Relaxed structures from a DFT study of an adlayer of Cp on Mo/Si-terminated tetragonal MoSi2(110)

They can include metastable forms and reference structures, such as a clean host or a free molecule. Learned potentials proposed many of the starting structures, and made any amorphous part.

A slab (C5H5Mo28Si56), relaxed in rev-vdW-DF2 with the first 42 atoms held:
94
Lattice="12.0174 0 0 -6.0044 10.4182 0 0 0 25" pbc="T T F"
Si 10.746 0.245 6
Mo 8.155 0.744 6
Si 5.564 1.243 6
Si 3.021 1.733 6
Mo 0.43 2.232 6
Si 9.857 2.732 6
Si 7.314 3.222 6
Mo 4.723 3.721 6
Si 2.132 4.22 6
Si -0.411 4.71 6
Mo -3.002 5.209 6
Si 6.424 5.708 6
Si 3.881 6.198 6
Mo 1.29 6.697 6
Si -1.301 7.197 6
Si -3.844 7.686 6
Mo 5.583 8.186 6
Si 2.992 8.685 6
Si 0.449 9.175 6
Mo -2.142 9.674 6
Si -4.733 10.173 6
Mo 0 0 8.274
Si 9.426 0.499 8.274
Si 6.884 0.989 8.274
Mo 4.293 1.488 8.274
Si 1.702 1.988 8.274
Si -0.841 2.477 8.274
Mo 8.585 2.977 8.274
Si 5.994 3.476 8.274
Si 3.451 3.966 8.274
Mo 0.86 4.465 8.274
Si -1.731 4.964 8.274
Si 7.744 5.454 8.274
Mo 5.153 5.953 8.274
Si 2.562 6.452 8.274
Si 0.019 6.942 8.274
Mo -2.572 7.441 8.274
Si 6.854 7.941 8.274
Si 4.312 8.431 8.274
Mo 1.721 8.93 8.274
Si -0.871 9.429 8.274
Si -3.413 9.919 8.274
Mo 8.151 0.747 10.502
Mo 4.711 3.722 10.53
Mo -2.99 5.199 10.534
Si 3.887 6.201 10.548
Mo 1.284 6.674 10.541
Si -1.304 7.201 10.548
Mo 5.585 8.178 10.509
Mo -2.141 9.673 10.503
Si 10.744 0.236 10.56
Si 5.564 1.242 10.56
Si 3.022 1.729 10.553
Mo 0.437 2.26 10.561
Si 9.853 2.724 10.553
Si 7.307 3.217 10.57
Si 2.12 4.226 10.601
Si -0.399 4.71 10.6
Si 6.434 5.706 10.57
Si -3.846 7.685 10.561
Si 2.997 8.693 10.556
Si 0.444 9.187 10.553
Si -4.731 10.162 10.558
Mo 4.276 1.486 12.7
Mo 8.597 2.953 12.703
Mo 5.15 5.956 12.693
Mo -2.568 7.437 12.692
Mo 1.714 8.938 12.684
Mo -6 10.41 12.699
Si 9.38 0.47 12.829
Si 6.892 0.991 12.81
Si 1.73 1.841 12.815
Si -0.925 2.337 12.812
Si 3.515 3.972 12.815
Si -1.79 4.98 12.822
Si 2.625 6.569 12.769
Si -0.002 7.064 12.775
Si 6.83 7.922 12.83
Si 4.351 8.433 12.844
Si -0.896 9.452 12.832
Si -3.388 9.871 12.826
Si 5.983 3.479 12.862
Si 7.759 5.434 12.874
Mo 0.909 4.634 13.265
C 0.726 3.471 15.331
C 1.998 4.112 15.308
C -0.277 4.482 15.314
C 1.782 5.522 15.28
C 0.374 5.751 15.285
H 0.552 2.402 15.406
H 2.961 3.612 15.383
H -1.349 4.313 15.392
H 2.555 6.284 15.355
H -0.119 6.718 15.363

A slab (C5H5Mo28Si56), relaxed in rev-vdW-DF2 with the first 42 atoms held:
94
Lattice="12.0174 0 0 -6.0044 10.4182 0 0 0 25" pbc="T T F"
Si 10.746 0.245 6
Mo 8.155 0.744 6
Si 5.564 1.243 6
Si 3.021 1.733 6
Mo 0.43 2.232 6
Si 9.857 2.732 6
Si 7.314 3.222 6
Mo 4.723 3.721 6
Si 2.132 4.22 6
Si -0.411 4.71 6
Mo -3.002 5.209 6
Si 6.424 5.708 6
Si 3.881 6.198 6
Mo 1.29 6.697 6
Si -1.301 7.197 6
Si -3.844 7.686 6
Mo 5.583 8.186 6
Si 2.992 8.685 6
Si 0.449 9.175 6
Mo -2.142 9.674 6
Si -4.733 10.173 6
Mo 0 0 8.274
Si 9.426 0.499 8.274
Si 6.884 0.989 8.274
Mo 4.293 1.488 8.274
Si 1.702 1.988 8.274
Si -0.841 2.477 8.274
Mo 8.585 2.977 8.274
Si 5.994 3.476 8.274
Si 3.451 3.966 8.274
Mo 0.86 4.465 8.274
Si -1.731 4.964 8.274
Si 7.744 5.454 8.274
Mo 5.153 5.953 8.274
Si 2.562 6.452 8.274
Si 0.019 6.942 8.274
Mo -2.572 7.441 8.274
Si 6.854 7.941 8.274
Si 4.312 8.431 8.274
Mo 1.721 8.93 8.274
Si -0.871 9.429 8.274
Si -3.413 9.919 8.274
Mo 8.166 0.754 10.508
Mo 0.434 2.234 10.518
Mo 4.723 3.704 10.53
Mo -3.003 5.214 10.514
Mo 1.282 6.698 10.523
Mo 5.575 8.182 10.511
Si 0.475 9.174 10.521
Si -4.757 10.174 10.53
Si 10.734 0.25 10.563
Si 5.588 1.253 10.565
Si 3.024 1.731 10.598
Si 9.864 2.743 10.562
Si 7.316 3.23 10.57
Si 2.132 4.219 10.577
Si -0.411 4.713 10.571
Si 6.423 5.703 10.569
Si 3.875 6.19 10.565
Si -1.303 7.195 10.593
Si -3.854 7.675 10.572
Si 3.002 8.682 10.562
Mo -2.142 9.686 10.567
Mo 8.604 3.003 12.709
Mo 0.858 4.464 12.728
Mo 5.135 5.93 12.71
Mo 1.74 8.947 12.693
Si -0.748 9.444 12.73
Mo 5.992 10.412 12.698
Si 9.415 0.526 12.839
Si 6.968 1.008 12.813
Mo 4.302 1.458 12.807
Si 1.659 1.989 12.838
Si -0.826 2.466 12.822
Si 5.976 3.494 12.835
Si 3.47 3.92 12.844
Si -1.748 5.006 12.821
Si 7.767 5.452 12.835
Si 2.541 6.47 12.818
Mo -2.598 7.454 12.752
Si 6.771 7.916 12.81
Si 4.323 8.41 12.837
Si -3.548 9.887 12.771
Si 0.045 6.951 12.879
C -1.543 10.173 14.543
C -2.769 9.287 14.57
H -2.605 8.193 14.82
H -0.617 9.803 15.034
C 3.997 1.075 15.064
C -3.772 10.002 15.394
H 4.702 1.769 15.528
C 2.693 0.851 15.653
H -4.741 9.591 15.678
H 2.146 1.612 16.21

A slab (C5H5Mo28Si56), relaxed in rev-vdW-DF2 with the first 42 atoms held:
94
Lattice="12.0174 0 0 -6.0044 10.4182 0 0 0 25" pbc="T T F"
Si 10.746 0.245 6
Mo 8.155 0.744 6
Si 5.564 1.243 6
Si 3.021 1.733 6
Mo 0.43 2.232 6
Si 9.857 2.732 6
Si 7.314 3.222 6
Mo 4.723 3.721 6
Si 2.132 4.22 6
Si -0.411 4.71 6
Mo -3.002 5.209 6
Si 6.424 5.708 6
Si 3.881 6.198 6
Mo 1.29 6.697 6
Si -1.301 7.197 6
Si -3.844 7.686 6
Mo 5.583 8.186 6
Si 2.992 8.685 6
Si 0.449 9.175 6
Mo -2.142 9.674 6
Si -4.733 10.173 6
Mo 0 0 8.274
Si 9.426 0.499 8.274
Si 6.884 0.989 8.274
Mo 4.293 1.488 8.274
Si 1.702 1.988 8.274
Si -0.841 2.477 8.274
Mo 8.585 2.977 8.274
Si 5.994 3.476 8.274
Si 3.451 3.966 8.274
Mo 0.86 4.465 8.274
Si -1.731 4.964 8.274
Si 7.744 5.454 8.274
Mo 5.153 5.953 8.274
Si 2.562 6.452 8.274
Si 0.019 6.942 8.274
Mo -2.572 7.441 8.274
Si 6.854 7.941 8.274
Si 4.312 8.431 8.274
Mo 1.721 8.93 8.274
Si -0.871 9.429 8.274
Si -3.413 9.919 8.274
Mo 8.151 0.746 10.515
Mo 0.431 2.222 10.531
Mo 4.725 3.721 10.507
Mo -3.001 5.212 10.517
Mo 1.293 6.701 10.509
Mo 5.589 8.187 10.521
Mo -2.139 9.674 10.516
Si 10.757 0.252 10.6
Si 5.567 1.244 10.569
Si 3.021 1.734 10.557
Si 9.86 2.73 10.591
Si 7.308 3.226 10.559
Si 2.131 4.222 10.56
Si -0.411 4.7 10.573
Si 6.427 5.707 10.562
Si 3.878 6.197 10.565
Si -1.295 7.194 10.566
Si -3.842 7.687 10.572
Si 2.995 8.69 10.561
Si 0.45 9.174 10.565
Si -4.731 10.166 10.58
Mo 4.287 1.494 12.714
Mo 8.551 2.988 12.715
Mo 0.87 4.471 12.712
Mo 5.154 5.954 12.712
Mo -2.564 7.44 12.724
Mo 1.726 8.938 12.715
Si 9.406 0.528 12.819
Si 6.899 0.976 12.826
Si 1.687 2.006 12.779
Si 5.965 3.477 12.816
Si 3.473 3.968 12.806
Si -1.75 4.953 12.817
Si 7.76 5.463 12.815
Si 2.546 6.459 12.814
Si 0.052 6.943 12.812
Si 6.833 7.917 12.82
Si 4.325 8.428 12.799
Si -0.897 9.439 12.822
Si -3.374 9.922 12.822
Mo 6.01 10.387 12.81
Si -0.863 2.56 13.155
C 0.202 0.999 15.062
C -0.708 2.188 15.161
H 1.263 1.046 15.308
C 5.424 10.259 15.256
H 5.824 9.279 15.511
C 10.071 0.27 15.564
C 10.02 1.643 15.582
H -0.336 3.105 15.632
H 9.13 2.246 15.77
H 3.234 10.014 15.761

A slab (C5H5Mo28Si56), relaxed in rev-vdW-DF2 with the first 42 atoms held:
94
Lattice="12.0174 0 0 -6.0044 10.4182 0 0 0 25" pbc="T T F"
Si 10.746 0.245 6
Mo 8.155 0.744 6
Si 5.564 1.243 6
Si 3.021 1.733 6
Mo 0.43 2.232 6
Si 9.857 2.732 6
Si 7.314 3.222 6
Mo 4.723 3.721 6
Si 2.132 4.22 6
Si -0.411 4.71 6
Mo -3.002 5.209 6
Si 6.424 5.708 6
Si 3.881 6.198 6
Mo 1.29 6.697 6
Si -1.301 7.197 6
Si -3.844 7.686 6
Mo 5.583 8.186 6
Si 2.992 8.685 6
Si 0.449 9.175 6
Mo -2.142 9.674 6
Si -4.733 10.173 6
Mo 0 0 8.274
Si 9.426 0.499 8.274
Si 6.884 0.989 8.274
Mo 4.293 1.488 8.274
Si 1.702 1.988 8.274
Si -0.841 2.477 8.274
Mo 8.585 2.977 8.274
Si 5.994 3.476 8.274
Si 3.451 3.966 8.274
Mo 0.86 4.465 8.274
Si -1.731 4.964 8.274
Si 7.744 5.454 8.274
Mo 5.153 5.953 8.274
Si 2.562 6.452 8.274
Si 0.019 6.942 8.274
Mo -2.572 7.441 8.274
Si 6.854 7.941 8.274
Si 4.312 8.431 8.274
Mo 1.721 8.93 8.274
Si -0.871 9.429 8.274
Si -3.413 9.919 8.274
Mo 8.157 0.748 10.509
Mo 0.436 2.234 10.521
Mo 4.725 3.721 10.516
Mo 9.011 5.212 10.514
Mo 1.29 6.687 10.532
Mo 5.585 8.187 10.507
Mo -2.141 9.677 10.517
Si 10.742 0.245 10.565
Si 5.569 1.242 10.567
Si 3.022 1.734 10.572
Si 9.859 2.736 10.561
Si 7.314 3.221 10.565
Si 2.133 4.213 10.581
Si -0.401 4.716 10.599
Si 6.427 5.71 10.569
Si 3.881 6.2 10.558
Si -1.298 7.195 10.59
Si -3.849 7.691 10.56
Si 2.991 8.688 10.56
Si 0.449 9.166 10.573
Si -4.73 10.172 10.563
Mo 0.001 0.001 12.713
Mo 4.3 1.488 12.724
Mo 8.59 2.986 12.715
Mo 5.147 5.959 12.714
Mo -2.605 7.452 12.716
Mo 1.731 8.938 12.712
Si 9.411 0.507 12.814
Si 6.916 0.99 12.811
Si 1.68 1.966 12.821
Si -0.831 2.475 12.799
Si 5.967 3.487 12.822
Si 3.489 3.97 12.822
Mo 0.854 4.436 12.811
Si -1.752 4.991 12.816
Si 7.759 5.441 12.825
Si 2.548 6.471 12.781
Si 6.825 7.942 12.817
Si 4.333 8.433 12.806
Si -0.89 9.42 12.816
Si -3.397 9.927 12.816
Si 0 7.027 13.143
C 1.043 5.465 15.071
C 0.151 6.668 15.157
C 0.232 4.322 15.266
H 2.104 5.498 15.317
H 0.612 3.333 15.518
C -1.12 4.773 15.561
C -1.148 6.148 15.572
H 0.535 7.586 15.615
H -1.965 4.114 15.757
H -2.03 6.767 15.752

A slab (C5H5Mo28Si56), relaxed in rev-vdW-DF2 with the first 42 atoms held:
94
Lattice="12.0174 0 0 -6.0044 10.4182 0 0 0 25" pbc="T T F"
Si 10.746 0.245 6
Mo 8.155 0.744 6
Si 5.564 1.243 6
Si 3.021 1.733 6
Mo 0.43 2.232 6
Si 9.857 2.732 6
Si 7.314 3.222 6
Mo 4.723 3.721 6
Si 2.132 4.22 6
Si -0.411 4.71 6
Mo -3.002 5.209 6
Si 6.424 5.708 6
Si 3.881 6.198 6
Mo 1.29 6.697 6
Si -1.301 7.197 6
Si -3.844 7.686 6
Mo 5.583 8.186 6
Si 2.992 8.685 6
Si 0.449 9.175 6
Mo -2.142 9.674 6
Si -4.733 10.173 6
Mo 0 0 8.274
Si 9.426 0.499 8.274
Si 6.884 0.989 8.274
Mo 4.293 1.488 8.274
Si 1.702 1.988 8.274
Si -0.841 2.477 8.274
Mo 8.585 2.977 8.274
Si 5.994 3.476 8.274
Si 3.451 3.966 8.274
Mo 0.86 4.465 8.274
Si -1.731 4.964 8.274
Si 7.744 5.454 8.274
Mo 5.153 5.953 8.274
Si 2.562 6.452 8.274
Si 0.019 6.942 8.274
Mo -2.572 7.441 8.274
Si 6.854 7.941 8.274
Si 4.312 8.431 8.274
Mo 1.721 8.93 8.274
Si -0.871 9.429 8.274
Si -3.413 9.919 8.274
Mo 8.158 0.745 10.507
Mo 0.431 2.235 10.517
Mo 4.725 3.724 10.509
Mo -2.996 5.211 10.521
Mo 1.293 6.697 10.516
Mo 5.579 8.188 10.514
Mo -2.142 9.664 10.532
Si 10.74 0.25 10.56
Si 5.563 1.246 10.56
Si 3.021 1.724 10.573
Si 9.859 2.73 10.563
Si 7.31 3.221 10.565
Si 2.137 4.218 10.567
Si -0.41 4.711 10.572
Si 6.427 5.713 10.561
Si 3.882 6.197 10.565
Si -1.299 7.19 10.581
Si -3.833 7.693 10.6
Si 2.995 8.686 10.569
Si 0.449 9.176 10.558
Si -4.73 10.171 10.59
Mo 11.984 0.011 12.716
Mo 4.303 1.496 12.712
Mo 8.586 2.977 12.713
Mo 0.868 4.464 12.724
Mo 5.158 5.963 12.715
Mo 1.714 8.936 12.715
Si 9.397 0.501 12.817
Si 6.905 0.992 12.806
Si 1.683 1.978 12.816
Si -0.825 2.486 12.816
Si 5.978 3.483 12.814
Si 3.484 3.967 12.811
Si -1.752 4.942 12.822
Si 7.755 5.451 12.799
Si 2.535 6.463 12.822
Si 0.057 6.946 12.822
Mo -2.578 7.412 12.812
Si 6.833 7.968 12.817
Si 4.327 8.418 12.825
Si -0.885 9.448 12.781
Si -3.432 10.003 13.146
C -2.39 8.442 15.072
C -3.284 9.644 15.159
C -3.2 7.298 15.267
H -1.329 8.476 15.318
H -2.817 6.31 15.519
H 3.103 0.143 15.62
C 7.466 7.746 15.563
C -4.583 9.121 15.573
H 6.621 7.086 15.758
H -5.465 9.739 15.753

A slab (C10H10Mo28Si56), relaxed in rev-vdW-DF2 with the first 42 atoms held:
104
Lattice="12.0174 0 0 -6.0044 10.4182 0 0 0 25" pbc="T T F"
Si 10.746 0.245 6
Mo 8.155 0.744 6
Si 5.564 1.243 6
Si 3.021 1.733 6
Mo 0.43 2.232 6
Si 9.857 2.732 6
Si 7.314 3.222 6
Mo 4.723 3.721 6
Si 2.132 4.22 6
Si -0.411 4.71 6
Mo -3.002 5.209 6
Si 6.424 5.708 6
Si 3.881 6.198 6
Mo 1.29 6.697 6
Si -1.301 7.197 6
Si -3.844 7.686 6
Mo 5.583 8.186 6
Si 2.992 8.685 6
Si 0.449 9.175 6
Mo -2.142 9.674 6
Si -4.733 10.173 6
Mo 0 0 8.274
Si 9.426 0.499 8.274
Si 6.884 0.989 8.274
Mo 4.293 1.488 8.274
Si 1.702 1.988 8.274
Si -0.841 2.477 8.274
Mo 8.585 2.977 8.274
Si 5.994 3.476 8.274
Si 3.451 3.966 8.274
Mo 0.86 4.465 8.274
Si -1.731 4.964 8.274
Si 7.744 5.454 8.274
Mo 5.153 5.953 8.274
Si 2.562 6.452 8.274
Si 0.019 6.942 8.274
Mo -2.572 7.441 8.274
Si 6.854 7.941 8.274
Si 4.312 8.431 8.274
Mo 1.721 8.93 8.274
Si -0.871 9.429 8.274
Si -3.413 9.919 8.274
Si 10.747 0.242 10.54
Mo 8.16 0.754 10.547
Si 5.561 1.245 10.536
Mo 0.417 2.244 10.537
Mo 4.744 3.716 10.518
Si 3.906 6.187 10.525
Si -1.323 7.217 10.512
Mo 5.578 8.184 10.505
Mo -2.15 9.693 10.493
Si 3.002 1.738 10.562
Si 9.847 2.731 10.606
Si 7.336 3.213 10.603
Si 2.139 4.212 10.574
Si -0.41 4.714 10.582
Mo 9.018 5.186 10.568
Si 6.444 5.707 10.551
Mo 1.303 6.706 10.552
Si -3.854 7.706 10.554
Si 2.995 8.669 10.586
Si 0.426 9.188 10.553
Si -4.734 10.178 10.557
Mo 4.295 1.492 12.669
Mo 0.862 4.484 12.742
Mo 5.194 5.929 12.685
Si -0.062 7.036 12.715
Mo -2.578 7.476 12.673
Mo 5.996 10.414 12.68
Si 9.449 0.357 12.763
Si 6.802 0.859 12.756
Si -0.775 2.456 12.826
Si 5.959 3.447 12.797
Si 3.498 3.92 12.826
Si 7.736 5.627 12.843
Si 2.692 6.372 12.77
Si 6.83 7.981 12.836
Si 4.353 8.382 12.843
Mo 1.706 8.901 12.774
Si -0.968 9.466 12.831
Si -3.422 9.962 12.82
Si 1.685 1.994 12.897
Si -1.66 5.106 12.869
Mo 8.546 2.767 13.265
C 0.948 7.407 14.538
C 1.756 6.129 14.558
H 1.195 5.169 14.797
H -0.059 7.401 15.011
C 1.863 8.455 15.066
H 9.492 0.619 15.332
H 6.829 1.161 15.325
C 9.036 1.605 15.265
C 7.636 1.888 15.257
C 9.734 2.848 15.315
C 7.475 3.305 15.305
C 8.768 3.897 15.344
H -1.206 2.977 15.396
H 6.53 3.841 15.377
H 8.981 4.957 15.433
C 2.948 6.413 15.392
H 1.455 9.343 15.553
H 3.701 5.674 15.662
C 2.994 7.759 15.654
H 3.793 8.256 16.207

A slab (C10H10Mo28Si56), relaxed in rev-vdW-DF2 with the first 42 atoms held:
104
Lattice="12.0174 0 0 -6.0044 10.4182 0 0 0 25" pbc="T T F"
Si 10.746 0.245 6
Mo 8.155 0.744 6
Si 5.564 1.243 6
Si 3.021 1.733 6
Mo 0.43 2.232 6
Si 9.857 2.732 6
Si 7.314 3.222 6
Mo 4.723 3.721 6
Si 2.132 4.22 6
Si -0.411 4.71 6
Mo -3.002 5.209 6
Si 6.424 5.708 6
Si 3.881 6.198 6
Mo 1.29 6.697 6
Si -1.301 7.197 6
Si -3.844 7.686 6
Mo 5.583 8.186 6
Si 2.992 8.685 6
Si 0.449 9.175 6
Mo -2.142 9.674 6
Si -4.733 10.173 6
Mo 0 0 8.274
Si 9.426 0.499 8.274
Si 6.884 0.989 8.274
Mo 4.293 1.488 8.274
Si 1.702 1.988 8.274
Si -0.841 2.477 8.274
Mo 8.585 2.977 8.274
Si 5.994 3.476 8.274
Si 3.451 3.966 8.274
Mo 0.86 4.465 8.274
Si -1.731 4.964 8.274
Si 7.744 5.454 8.274
Mo 5.153 5.953 8.274
Si 2.562 6.452 8.274
Si 0.019 6.942 8.274
Mo -2.572 7.441 8.274
Si 6.854 7.941 8.274
Si 4.312 8.431 8.274
Mo 1.721 8.93 8.274
Si -0.871 9.429 8.274
Si -3.413 9.919 8.274
Si 10.752 0.241 10.54
Mo 8.161 0.759 10.547
Si 5.561 1.239 10.54
Mo 0.42 2.239 10.522
Mo 4.738 3.717 10.522
Si 3.88 6.201 10.55
Mo 1.307 6.704 10.502
Mo 5.585 8.188 10.505
Mo -2.144 9.686 10.507
Si 3.009 1.738 10.565
Si 9.848 2.734 10.597
Si 7.326 3.218 10.6
Si 2.138 4.222 10.564
Si -0.4 4.728 10.553
Mo 9.008 5.181 10.561
Si 6.424 5.713 10.552
Si -1.288 7.206 10.572
Si -3.843 7.696 10.556
Si 2.998 8.672 10.563
Si 0.452 9.155 10.576
Si -4.726 10.174 10.559
Mo 12.013 0.005 12.685
Mo 4.298 1.487 12.684
Mo 0.851 4.452 12.693
Mo 5.159 5.952 12.695
Mo -2.575 7.453 12.692
Si 9.466 0.396 12.751
Si 6.808 0.893 12.756
Si -0.777 2.458 12.804
Si 5.929 3.475 12.799
Si 3.45 3.956 12.839
Si -1.644 5.091 12.789
Si 7.708 5.62 12.812
Si 2.542 6.422 12.79
Si 6.831 7.992 12.835
Si 4.326 8.4 12.82
Mo 1.73 8.94 12.8
Si -0.899 9.403 12.786
Si -3.39 9.935 12.832
Si 1.695 1.978 12.855
Mo 8.543 2.83 13.239
Si -0.003 6.936 13.192
C 0.854 8.587 15.061
C 0.226 7.229 15.188
C 2.256 8.427 15.228
H 9.644 0.794 15.333
H 6.942 1.143 15.338
C 9.108 1.738 15.26
C 7.695 1.924 15.259
C 9.721 3.025 15.288
C 7.437 3.326 15.289
C 8.688 4.005 15.309
H 0.307 9.493 15.324
H -1.229 3.224 15.357
H 6.458 3.796 15.362
H 8.83 5.079 15.382
H 2.94 9.23 15.495
C 1.321 6.348 15.61
C 2.51 7.033 15.569
H -0.752 7.14 15.675
H 1.21 5.278 15.799
H 3.498 6.613 15.757

A slab (C10H10Mo28Si56), relaxed in rev-vdW-DF2 with the first 42 atoms held:
104
Lattice="12.0174 0 0 -6.0044 10.4182 0 0 0 25" pbc="T T F"
Si 10.746 0.245 6
Mo 8.155 0.744 6
Si 5.564 1.243 6
Si 3.021 1.733 6
Mo 0.43 2.232 6
Si 9.857 2.732 6
Si 7.314 3.222 6
Mo 4.723 3.721 6
Si 2.132 4.22 6
Si -0.411 4.71 6
Mo -3.002 5.209 6
Si 6.424 5.708 6
Si 3.881 6.198 6
Mo 1.29 6.697 6
Si -1.301 7.197 6
Si -3.844 7.686 6
Mo 5.583 8.186 6
Si 2.992 8.685 6
Si 0.449 9.175 6
Mo -2.142 9.674 6
Si -4.733 10.173 6
Mo 0 0 8.274
Si 9.426 0.499 8.274
Si 6.884 0.989 8.274
Mo 4.293 1.488 8.274
Si 1.702 1.988 8.274
Si -0.841 2.477 8.274
Mo 8.585 2.977 8.274
Si 5.994 3.476 8.274
Si 3.451 3.966 8.274
Mo 0.86 4.465 8.274
Si -1.731 4.964 8.274
Si 7.744 5.454 8.274
Mo 5.153 5.953 8.274
Si 2.562 6.452 8.274
Si 0.019 6.942 8.274
Mo -2.572 7.441 8.274
Si 6.854 7.941 8.274
Si 4.312 8.431 8.274
Mo 1.721 8.93 8.274
Si -0.871 9.429 8.274
Si -3.413 9.919 8.274
Si 10.754 0.246 10.543
Si 5.555 1.24 10.549
Mo 0.415 2.248 10.533
Mo 4.728 3.719 10.539
Si -0.417 4.71 10.548
Mo 9.001 5.183 10.531
Si 6.433 5.709 10.547
Si 3.909 6.199 10.517
Si -1.32 7.204 10.522
Si -3.854 7.703 10.549
Mo 5.592 8.193 10.494
Mo -2.138 9.681 10.51
Mo 8.16 0.756 10.555
Si 3.011 1.738 10.572
Si 9.842 2.727 10.598
Si 7.319 3.21 10.597
Si 2.133 4.222 10.601
Mo 1.293 6.708 10.551
Si 3.019 8.682 10.557
Si 0.447 9.164 10.588
Si -4.72 10.183 10.552
Mo 0.014 0.023 12.672
Mo 4.295 1.481 12.695
Mo 0.811 4.502 12.739
Si -1.749 5.014 12.749
Mo 5.186 5.963 12.682
Si 2.681 6.432 12.722
Mo -2.595 7.426 12.672
Si 9.469 0.368 12.774
Si 6.806 0.843 12.765
Si -0.776 2.464 12.833
Si 5.935 3.464 12.811
Si 7.709 5.586 12.816
Si -0.099 6.967 12.782
Si 6.854 7.995 12.839
Si 4.406 8.429 12.818
Mo 1.742 8.892 12.776
Si -3.405 9.932 12.836
Si 1.692 2.026 12.872
Si 3.467 3.974 12.929
Si -0.948 9.411 12.857
Mo 8.527 2.791 13.269
C 1.912 7.205 14.533
C 0.669 6.344 14.568
H 0.819 5.239 14.796
H 2.841 6.811 15.003
C 1.484 8.526 15.073
H 6.899 1.098 15.335
C 9.072 1.669 15.279
C 7.66 1.874 15.273
C 9.702 2.948 15.32
C 7.421 3.28 15.311
C 8.681 3.941 15.343
H 9.588 0.713 15.355
H -1.245 3.132 15.392
H 6.449 3.765 15.385
H 8.833 5.013 15.421
C -0.303 7.067 15.42
H 2.215 9.185 15.547
H -1.286 6.687 15.696
C 0.185 8.321 15.685
H -0.347 9.087 16.251

A slab (C10H10Mo28Si56), relaxed in rev-vdW-DF2 with the first 42 atoms held:
104
Lattice="12.0174 0 0 -6.0044 10.4182 0 0 0 25" pbc="T T F"
Si 10.746 0.245 6
Mo 8.155 0.744 6
Si 5.564 1.243 6
Si 3.021 1.733 6
Mo 0.43 2.232 6
Si 9.857 2.732 6
Si 7.314 3.222 6
Mo 4.723 3.721 6
Si 2.132 4.22 6
Si -0.411 4.71 6
Mo -3.002 5.209 6
Si 6.424 5.708 6
Si 3.881 6.198 6
Mo 1.29 6.697 6
Si -1.301 7.197 6
Si -3.844 7.686 6
Mo 5.583 8.186 6
Si 2.992 8.685 6
Si 0.449 9.175 6
Mo -2.142 9.674 6
Si -4.733 10.173 6
Mo 0 0 8.274
Si 9.426 0.499 8.274
Si 6.884 0.989 8.274
Mo 4.293 1.488 8.274
Si 1.702 1.988 8.274
Si -0.841 2.477 8.274
Mo 8.585 2.977 8.274
Si 5.994 3.476 8.274
Si 3.451 3.966 8.274
Mo 0.86 4.465 8.274
Si -1.731 4.964 8.274
Si 7.744 5.454 8.274
Mo 5.153 5.953 8.274
Si 2.562 6.452 8.274
Si 0.019 6.942 8.274
Mo -2.572 7.441 8.274
Si 6.854 7.941 8.274
Si 4.312 8.431 8.274
Mo 1.721 8.93 8.274
Si -0.871 9.429 8.274
Si -3.413 9.919 8.274
Mo 8.162 0.718 10.549
Si 3.017 1.74 10.538
Mo 0.42 2.213 10.542
Si 9.855 2.735 10.547
Mo 4.729 3.708 10.49
Mo -2.993 5.212 10.508
Si 3.9 6.181 10.527
Si -1.326 7.21 10.511
Mo -2.162 9.686 10.518
Si 10.756 0.249 10.613
Si 5.577 1.244 10.561
Si 7.316 3.219 10.554
Si 2.14 4.219 10.554
Si -0.417 4.72 10.573
Si 6.438 5.69 10.552
Mo 1.297 6.712 10.55
Si -3.858 7.69 10.554
Mo 5.587 8.208 10.559
Si 2.993 8.678 10.585
Si 0.429 9.185 10.582
Si -4.753 10.183 10.596
Mo 4.283 1.494 12.669
Mo 8.592 2.974 12.681
Mo 0.876 4.479 12.71
Mo 5.174 5.923 12.677
Si -0.1 6.984 12.697
Mo -2.598 7.472 12.679
Si 9.345 0.513 12.846
Si 1.77 2.117 12.771
Si -0.857 2.624 12.777
Si 5.993 3.437 12.813
Si 3.534 3.939 12.807
Si 7.783 5.421 12.826
Si 2.662 6.352 12.799
Si 4.284 8.306 12.813
Mo 1.725 8.89 12.804
Si -0.93 9.478 12.849
Si -3.386 9.95 12.794
Si 6.885 0.993 12.877
Si -1.761 5.002 12.893
Si 6.878 7.772 12.854
Mo 0.02 0.184 13.267
C 0.86 7.36 14.503
C 1.683 6.093 14.563
H 1.117 5.128 14.776
H -0.167 7.34 14.942
C 1.721 8.424 15.093
C 10.853 0.113 15.32
C 0.939 1.056 15.263
C -0.458 1.35 15.271
H 1.747 1.782 15.328
H -0.905 2.339 15.345
C 5.807 9.475 15.344
C -4.913 10.057 15.306
H 5.589 8.415 15.423
H -3.973 9.513 15.375
H 3.769 10.414 15.396
C 2.809 6.388 15.479
H 1.266 9.306 15.551
H 3.554 5.659 15.795
C 2.803 7.727 15.768
H 3.517 8.22 16.426
